Relaxed structures from a DFT study of Sn on Ge's site at the 90° Shockley partial in Ge (Fd-3m)

They can include metastable forms and reference structures, such as a clean host or a free molecule. Learned potentials proposed many of the starting structures, and made any amorphous part.

The defect in the dipole's cell (Ge575Sn, charge -2), relaxed in r2SCAN:
576
Lattice="19.6782 -19.7375 0.0104 21.9969 19.7375 -0.0297 0 0 16.0607" pbc="T T T"
Ge 20.507 -16.856 0.017
Ge 22.787 -16.02 0.013
Ge 15.735 -13.565 0.02
Ge 22.693 -13.563 0.012
Ge 18.052 -12.736 0.02
Ge 24.971 -12.699 0.009
Ge 11.008 -10.295 0.016
Ge 18.02 -10.269 0.015
Ge 24.94 -10.259 0.006
Ge 20.341 -9.45 0.012
Ge 20.371 -6.988 0.012
Ge 27.252 -7.011 -0.002
Ge 15.726 -6.156 0.005
Ge 22.695 -6.164 0.009
Ge 29.554 -6.218 0.021
Ge 8.611 -6.141 0.003
Ge 29.578 -3.783 0.031
Ge 15.829 -3.687 0.003
Ge 22.802 -3.702 0.009
Ge 3.825 -2.876 0.012
Ge 18.201 -2.878 0.005
Ge 25.134 -2.878 0
Ge 18.521 -0.426 0.007
Ge 1.132 0.415 0.029
Ge 20.854 0.419 -0.011
Ge 35.523 2.818 0.012
Ge 21.154 2.87 -0.005
Ge 14.359 3.018 0.01
Ge 30.623 3.584 0.037
Ge 23.501 3.702 -0.004
Ge 37.826 3.706 0.003
Ge 16.662 3.763 -0.002
Ge 30.652 6.087 0.013
Ge 16.723 6.199 0
Ge 23.613 6.163 -0.007
Ge 33.001 6.936 -0.004
Ge 19.028 7.005 -0.007
Ge 25.955 6.974 -0.003
Ge 25.984 9.445 -0.01
Ge 12.158 9.457 -0.016
Ge 19.047 9.453 -0.005
Ge 14.459 10.253 0.019
Ge 21.35 10.282 -0.013
Ge 28.315 10.266 0.003
Ge 21.314 12.739 -0.016
Ge 28.288 12.743 -0.015
Ge 16.718 13.509 -0.02
Ge 23.618 13.565 -0.019
Ge 23.52 16.026 -0.02
Ge 18.894 16.837 -0.02
Ge 31.891 -3.088 0.126
Ge 3.497 -0.412 0.076
Ge 7.95 0.452 0.063
Ge 14.431 12.686 0.054
Ge 13.925 0.64 0.268
Sn 32.443 -0.599 0.684
Ge 11.604 0.648 1.295
Ge 34.88 -0.62 1.781
Ge 11.043 3 1.834
Ge 12.194 -6.08 1.945
Ge 12.232 -3.577 1.866
Ge 24.337 0.406 1.942
Ge 8.717 7.067 1.935
Ge 17.049 -16.856 2.027
Ge 19.342 -16.015 2.026
Ge 19.234 -13.558 2.023
Ge 26.125 -13.527 2
Ge 14.505 -12.79 2.028
Ge 21.536 -12.733 2.019
Ge 14.502 -10.295 2.013
Ge 21.5 -10.276 2.016
Ge 28.376 -10.25 1.983
Ge 16.839 -9.46 2.025
Ge 30.69 -9.496 2.002
Ge 9.838 -9.434 2.025
Ge 23.802 -9.442 2.017
Ge 30.682 -7.078 2.012
Ge 16.873 -6.98 2.023
Ge 23.827 -6.991 2.016
Ge 9.842 -6.926 2.007
Ge 19.217 -6.168 2.021
Ge 26.136 -6.172 2.008
Ge 5.029 -3.686 2.024
Ge 19.324 -3.701 2.022
Ge 26.229 -3.719 2.011
Ge 35.23 -3.022 2.015
Ge 21.672 -2.874 2.013
Ge 7.35 -2.826 2.036
Ge 14.673 -2.813 1.991
Ge 21.965 -0.42 1.989
Ge 28.766 -0.444 1.99
Ge 17.491 0.425 2.036
Ge 39.371 0.418 1.988
Ge 4.268 2.887 2.013
Ge 17.723 2.88 2.009
Ge 24.659 2.859 1.99
Ge 34.17 3.531 2.015
Ge 27.054 3.644 1.991
Ge 20.043 3.705 2.006
Ge 6.512 3.769 1.978
Ge 13.272 3.897 1.991
Ge 27.132 6.127 1.994
Ge 34.164 6.055 2
Ge 20.15 6.162 2
Ge 13.3 6.302 2.006
Ge 29.492 6.927 2.038
Ge 15.61 7.033 2.009
Ge 22.468 6.995 1.999
Ge 29.507 9.43 2.006
Ge 15.612 9.459 2.021
Ge 22.5 9.457 1.997
Ge 17.903 10.28 2.002
Ge 24.821 10.281 1.996
Ge 17.864 12.723 2.001
Ge 24.795 12.748 1.992
Ge 20.151 13.557 1.994
Ge 27.114 13.583 1.994
Ge 20.049 16.008 1.988
Ge 22.327 16.848 1.987
Ge 22.019 19.31 1.999
Ge 32.973 -6.287 2.108
Ge 28.539 -2.911 2.05
Ge 15.18 -0.385 2.078
Ge 4.673 0.437 2.082
Ge 31.693 2.801 2.139
Ge 32.959 -3.865 2.159
Ge 7.086 -0.354 2.188
Ge 31.002 0.435 2.545
Ge 11.748 -0.359 3.598
Ge 11.126 -2.763 3.905
Ge 35.806 0.365 3.866
Ge 9.889 3.854 3.857
Ge 9.873 6.276 3.919
Ge 20.515 -16.85 4.032
Ge 22.794 -16.01 4.031
Ge 15.73 -13.581 4.027
Ge 22.691 -13.56 4.026
Ge 18.049 -12.748 4.029
Ge 24.978 -12.728 4.018
Ge 11.007 -10.3 4.027
Ge 18.02 -10.282 4.026
Ge 24.938 -10.285 4.018
Ge 20.34 -9.461 4.024
Ge 27.23 -9.466 3.999
Ge 13.334 -9.426 4.014
Ge 20.37 -7 4.023
Ge 27.231 -7.039 4.012
Ge 13.35 -6.923 3.983
Ge 29.541 -6.305 4.015
Ge 22.688 -6.169 4.022
Ge 8.678 -6.056 4.025
Ge 15.71 -6.129 4.029
Ge 29.566 -3.899 4.031
Ge 36.335 -3.783 4.047
Ge 22.792 -3.712 4.017
Ge 15.786 -3.648 4.033
Ge 8.668 -3.535 4.013
Ge 3.796 -2.883 4.023
Ge 18.18 -2.864 4.033
Ge 25.111 -2.889 4.015
Ge 3.477 -0.42 4.029
Ge 25.323 -0.432 3.999
Ge 38.2 -0.437 3.953
Ge 1.15 0.426 4.009
Ge 20.869 0.415 4.033
Ge 27.627 0.381 3.967
Ge 28.163 2.811 4.037
Ge 35.499 2.832 3.991
Ge 14.299 2.909 3.973
Ge 21.167 2.869 4.009
Ge 7.625 3.015 4.011
Ge 16.61 3.713 4.012
Ge 23.514 3.697 4
Ge 37.818 3.689 3.998
Ge 16.703 6.165 4.013
Ge 23.624 6.164 4
Ge 32.999 6.931 4.017
Ge 19.012 6.985 4.006
Ge 25.967 6.979 3.999
Ge 12.161 7.069 4.012
Ge 19.038 9.436 4.005
Ge 12.152 9.487 4.021
Ge 26.002 9.459 3.996
Ge 14.467 10.237 4.04
Ge 21.34 10.272 4.005
Ge 28.338 10.296 4.008
Ge 21.306 12.729 4.001
Ge 28.336 12.791 3.994
Ge 16.719 13.514 4.024
Ge 23.608 13.555 3.998
Ge 23.501 16.013 3.994
Ge 18.899 16.845 3.999
Ge 18.499 -0.412 4.082
Ge 14.038 0.45 4.055
Ge 30.641 6.105 4.088
Ge 14.45 12.656 4.078
Ge 31.793 -2.993 4.18
Ge 30.595 3.611 4.174
Ge 8.054 0.626 4.293
Ge 31.21 -0.651 4.777
Ge 10.365 0.638 5.331
Ge 28.887 -0.648 5.775
Ge 10.925 2.979 5.863
Ge 17.024 -16.862 6.041
Ge 19.326 -16.027 6.041
Ge 19.225 -13.566 6.04
Ge 26.123 -13.511 6.039
Ge 14.554 -12.741 6.037
Ge 21.529 -12.742 6.037
Ge 14.525 -10.264 6.018
Ge 21.491 -10.286 6.035
Ge 28.384 -10.259 6.001
Ge 23.793 -9.459 6.026
Ge 30.683 -9.462 6.036
Ge 9.836 -9.44 6.037
Ge 16.857 -9.447 6.032
Ge 16.886 -6.977 6.026
Ge 23.811 -7.012 6.029
Ge 30.676 -7.041 6.046
Ge 9.843 -6.935 6.027
Ge 19.226 -6.168 6.03
Ge 26.116 -6.208 6.022
Ge 12.19 -6.087 6.008
Ge 26.171 -3.774 6.026
Ge 5.014 -3.707 6.017
Ge 19.336 -3.707 6.027
Ge 12.218 -3.586 5.976
Ge 28.472 -3.029 6.015
Ge 21.681 -2.876 6.029
Ge 35.17 -2.925 6.029
Ge 7.316 -2.823 6.011
Ge 34.895 -0.458 5.961
Ge 21.97 -0.424 6.038
Ge 24.296 0.424 6.024
Ge 39.367 0.413 5.954
Ge 4.273 2.898 6.026
Ge 17.707 2.871 6.021
Ge 24.633 2.875 6.019
Ge 13.236 3.74 5.991
Ge 20.038 3.697 6.014
Ge 27.005 3.687 6.021
Ge 34.32 3.667 6.035
Ge 6.522 3.792 6.039
Ge 34.23 6.144 6.02
Ge 13.27 6.185 6.002
Ge 20.146 6.159 6.013
Ge 27.112 6.157 6.019
Ge 8.732 7.047 5.954
Ge 15.577 6.985 6.024
Ge 22.469 6.984 6.01
Ge 15.596 9.424 6.042
Ge 22.5 9.446 6.008
Ge 29.495 9.462 6.027
Ge 17.897 10.244 6.016
Ge 24.821 10.267 6.007
Ge 17.871 12.685 6.015
Ge 24.79 12.734 6.001
Ge 20.149 13.555 6.009
Ge 27.106 13.566 6.001
Ge 20.057 16.012 6.007
Ge 22.337 16.852 6.005
Ge 22.048 19.32 5.985
Ge 32.975 -6.266 6.085
Ge 32.95 -3.843 6.137
Ge 14.629 -2.815 6.066
Ge 6.806 -0.385 6.12
Ge 4.504 0.432 6.062
Ge 17.32 0.428 6.092
Ge 31.995 2.806 6.143
Ge 29.461 6.979 6.059
Ge 14.894 -0.347 6.194
Ge 32.621 0.394 6.454
Ge 10.226 -0.389 7.607
Ge 10.848 -2.799 7.91
Ge 27.919 0.347 7.863
Ge 36.038 0.38 7.934
Ge 9.891 3.841 7.904
Ge 20.511 -16.855 8.048
Ge 22.791 -16.017 8.044
Ge 22.696 -13.559 8.042
Ge 24.974 -12.693 8.039
Ge 11.007 -10.294 8.046
Ge 18.02 -10.269 8.045
Ge 24.946 -10.251 8.036
Ge 13.342 -9.452 8.029
Ge 20.341 -9.45 8.043
Ge 27.248 -9.434 8.01
Ge 13.373 -6.964 8
Ge 20.37 -6.988 8.042
Ge 27.265 -6.995 8.028
Ge 15.726 -6.156 8.035
Ge 22.694 -6.164 8.039
Ge 29.573 -6.192 8.05
Ge 8.611 -6.14 8.034
Ge 36.322 -3.797 8.012
Ge 8.525 -3.664 8.02
Ge 15.828 -3.687 8.034
Ge 22.798 -3.703 8.04
Ge 3.826 -2.876 8.043
Ge 18.199 -2.878 8.036
Ge 25.128 -2.878 8.031
Ge 18.517 -0.426 8.04
Ge 25.501 -0.432 7.963
Ge 38.343 -0.435 7.988
Ge 20.847 0.42 8.024
Ge 28.207 2.814 7.986
Ge 35.528 2.819 8.042
Ge 7.674 2.918 8.021
Ge 21.152 2.871 8.026
Ge 14.359 3.017 8.041
Ge 23.498 3.703 8.028
Ge 37.829 3.706 8.034
Ge 16.663 3.76 8.028
Ge 30.648 6.091 8.044
Ge 16.724 6.195 8.03
Ge 23.611 6.164 8.024
Ge 9.866 6.262 7.962
Ge 32.998 6.937 8.026
Ge 12.165 7.035 8.004
Ge 19.029 7.004 8.024
Ge 25.952 6.976 8.028
Ge 25.983 9.446 8.021
Ge 12.159 9.456 8.013
Ge 19.049 9.451 8.027
Ge 14.459 10.253 8.048
Ge 21.351 10.28 8.017
Ge 28.312 10.273 8.035
Ge 21.316 12.737 8.015
Ge 28.287 12.748 8.017
Ge 16.72 13.506 8.011
Ge 23.619 13.564 8.011
Ge 23.521 16.025 8.011
Ge 18.893 16.835 8.012
Ge 15.735 -13.566 8.05
Ge 18.052 -12.736 8.05
Ge 29.606 -3.747 8.06
Ge 3.502 -0.412 8.107
Ge 1.14 0.417 8.061
Ge 7.951 0.452 8.093
Ge 30.62 3.589 8.074
Ge 14.432 12.685 8.082
Ge 31.917 -2.982 8.181
Ge 13.926 0.639 8.298
Ge 32.482 -0.641 8.72
Ge 11.604 0.648 9.325
Ge 34.793 -0.63 9.764
Ge 12.232 -3.576 9.898
Ge 11.043 3 9.864
Ge 26.126 -13.526 10.03
Ge 21.537 -12.732 10.049
Ge 14.502 -10.295 10.043
Ge 21.501 -10.276 10.045
Ge 28.377 -10.25 10.012
Ge 30.69 -9.497 10.03
Ge 23.803 -9.441 10.046
Ge 30.681 -7.079 10.039
Ge 23.828 -6.99 10.045
Ge 9.842 -6.926 10.037
Ge 26.137 -6.172 10.037
Ge 12.194 -6.079 9.975
Ge 26.228 -3.72 10.039
Ge 35.22 -3.02 10.04
Ge 21.67 -2.874 10.045
Ge 14.672 -2.814 10.022
Ge 28.786 -0.454 9.99
Ge 21.962 -0.419 10.023
Ge 24.332 0.408 9.975
Ge 39.379 0.418 10.014
Ge 4.269 2.887 10.043
Ge 17.722 2.88 10.041
Ge 24.657 2.86 10.021
Ge 34.173 3.533 10.039
Ge 27.051 3.646 10.02
Ge 20.042 3.705 10.038
Ge 6.513 3.769 10.008
Ge 13.272 3.896 10.022
Ge 27.13 6.129 10.024
Ge 34.163 6.056 10.027
Ge 20.149 6.162 10.032
Ge 13.3 6.301 10.036
Ge 15.611 7.03 10.037
Ge 22.467 6.995 10.031
Ge 8.717 7.067 9.965
Ge 29.505 9.435 10.036
Ge 15.614 9.455 10.047
Ge 22.5 9.457 10.028
Ge 17.904 10.28 10.033
Ge 24.821 10.281 10.027
Ge 17.865 12.723 10.033
Ge 24.795 12.748 10.023
Ge 20.152 13.555 10.024
Ge 27.114 13.585 10.027
Ge 20.05 16.005 10.019
Ge 22.328 16.847 10.018
Ge 22.025 19.309 10.027
Ge 17.053 -16.856 10.056
Ge 19.345 -16.014 10.056
Ge 19.235 -13.557 10.053
Ge 14.505 -12.79 10.057
Ge 16.839 -9.46 10.055
Ge 9.837 -9.433 10.055
Ge 16.872 -6.981 10.054
Ge 32.97 -6.286 10.128
Ge 19.216 -6.168 10.052
Ge 5.03 -3.685 10.056
Ge 19.323 -3.701 10.053
Ge 28.537 -2.914 10.076
Ge 7.351 -2.826 10.067
Ge 15.179 -0.385 10.11
Ge 4.676 0.437 10.112
Ge 17.49 0.425 10.069
Ge 31.711 2.761 10.14
Ge 29.488 6.933 10.064
Ge 32.955 -3.863 10.183
Ge 7.088 -0.354 10.219
Ge 31.074 0.357 10.427
Ge 11.747 -0.359 11.629
Ge 11.126 -2.763 11.936
Ge 35.787 0.354 11.856
Ge 9.889 3.853 11.887
Ge 9.873 6.275 11.948
Ge 24.978 -12.728 12.049
Ge 24.938 -10.285 12.048
Ge 27.23 -9.467 12.029
Ge 13.334 -9.427 12.044
Ge 27.23 -7.04 12.041
Ge 13.349 -6.924 12.014
Ge 29.541 -6.309 12.043
Ge 22.795 -3.71 12.046
Ge 8.668 -3.536 12.044
Ge 25.116 -2.886 12.043
Ge 25.347 -0.429 12.019
Ge 38.192 -0.439 11.962
Ge 1.155 0.426 12.037
Ge 27.661 0.379 11.98
Ge 35.498 2.825 12.012
Ge 14.299 2.909 12.004
Ge 21.167 2.869 12.04
Ge 7.625 3.015 12.042
Ge 16.609 3.714 12.043
Ge 23.514 3.698 12.032
Ge 37.817 3.687 12.025
Ge 16.702 6.166 12.044
Ge 23.623 6.164 12.032
Ge 33 6.929 12.045
Ge 19.011 6.986 12.038
Ge 25.967 6.979 12.03
Ge 12.16 7.069 12.041
Ge 19.038 9.436 12.036
Ge 12.152 9.487 12.049
Ge 26.002 9.459 12.028
Ge 21.34 10.272 12.037
Ge 28.338 10.296 12.04
Ge 21.306 12.729 12.032
Ge 28.336 12.791 12.026
Ge 23.608 13.555 12.029
Ge 23.502 16.012 12.024
Ge 18.898 16.845 12.027
Ge 20.517 -16.85 12.063
Ge 22.794 -16.01 12.062
Ge 15.729 -13.582 12.056
Ge 22.691 -13.56 12.056
Ge 18.048 -12.749 12.059
Ge 11.006 -10.301 12.056
Ge 18.02 -10.282 12.055
Ge 20.341 -9.46 12.054
Ge 20.372 -6.999 12.052
Ge 22.69 -6.167 12.051
Ge 8.677 -6.056 12.056
Ge 15.71 -6.129 12.06
Ge 29.567 -3.904 12.056
Ge 36.329 -3.772 12.075
Ge 15.786 -3.648 12.064
Ge 3.797 -2.883 12.054
Ge 18.18 -2.864 12.064
Ge 3.48 -0.42 12.059
Ge 18.499 -0.412 12.115
Ge 20.87 0.415 12.066
Ge 14.036 0.45 12.087
Ge 28.165 2.812 12.062
Ge 30.643 6.095 12.1
Ge 14.468 10.233 12.063
Ge 14.452 12.65 12.094
Ge 16.717 13.521 12.051
Ge 31.799 -3.012 12.203
Ge 30.601 3.598 12.166
Ge 8.054 0.626 12.324
Ge 31.23 -0.656 12.709
Ge 10.364 0.639 13.363
Ge 28.924 -0.649 13.786
Ge 10.925 2.98 13.893
Ge 14.528 -10.26 14.048
Ge 28.382 -10.262 14.031
Ge 12.19 -6.088 14.038
Ge 5.014 -3.707 14.048
Ge 12.217 -3.587 14.006
Ge 28.482 -3.028 14.04
Ge 7.316 -2.823 14.042
Ge 34.909 -0.445 13.972
Ge 24.317 0.422 14.049
Ge 39.365 0.414 13.968
Ge 24.638 2.874 14.049
Ge 13.235 3.742 14.022
Ge 20.037 3.698 14.045
Ge 27.01 3.685 14.049
Ge 13.269 6.186 14.032
Ge 20.145 6.159 14.044
Ge 27.114 6.155 14.048
Ge 34.237 6.15 14.049
Ge 8.731 7.044 13.984
Ge 22.469 6.984 14.041
Ge 22.5 9.447 14.04
Ge 17.895 10.247 14.045
Ge 24.821 10.267 14.038
Ge 17.868 12.689 14.042
Ge 24.79 12.734 14.032
Ge 20.147 13.556 14.039
Ge 27.106 13.565 14.032
Ge 20.056 16.014 14.036
Ge 22.337 16.852 14.033
Ge 22.047 19.32 14.007
Ge 17.022 -16.862 14.068
Ge 19.324 -16.027 14.07
Ge 19.224 -13.567 14.07
Ge 26.122 -13.513 14.07
Ge 14.558 -12.736 14.066
Ge 21.528 -12.742 14.067
Ge 21.491 -10.285 14.064
Ge 23.793 -9.458 14.056
Ge 30.681 -9.465 14.066
Ge 9.836 -9.442 14.066
Ge 16.859 -9.444 14.062
Ge 16.887 -6.976 14.056
Ge 23.812 -7.01 14.058
Ge 30.673 -7.046 14.076
Ge 9.842 -6.937 14.058
Ge 32.98 -6.291 14.105
Ge 19.229 -6.166 14.06
Ge 26.117 -6.207 14.051
Ge 32.955 -3.877 14.15
Ge 26.177 -3.769 14.053
Ge 19.339 -3.706 14.057
Ge 21.685 -2.875 14.059
Ge 35.16 -2.919 14.06
Ge 14.628 -2.815 14.097
Ge 21.984 -0.424 14.066
Ge 4.503 0.432 14.093
Ge 17.319 0.429 14.123
Ge 31.994 2.844 14.136
Ge 4.272 2.898 14.057
Ge 17.706 2.872 14.052
Ge 34.327 3.676 14.059
Ge 6.522 3.791 14.07
Ge 15.576 6.988 14.054
Ge 29.467 6.966 14.082
Ge 15.595 9.427 14.071
Ge 29.497 9.453 14.054
Ge 6.806 -0.385 14.152
Ge 14.893 -0.347 14.225
Ge 32.632 0.449 14.334
Ge 10.225 -0.389 15.638
Ge 10.847 -2.8 15.94
Ge 27.948 0.345 15.891
Ge 9.891 3.841 15.935
Ge 27.24 -9.446 16.04
Ge 13.373 -6.964 16.031
Ge 36.322 -3.793 16.04
Ge 25.521 -0.435 15.992
Ge 38.355 -0.432 16.006
Ge 36.054 0.382 15.96
Ge 28.212 2.813 16.016
Ge 9.866 6.262 15.992
Ge 12.165 7.036 16.035
Ge 13.343 -9.451 16.059
Ge 8.525 -3.664 16.05
Ge 7.674 2.918 16.052
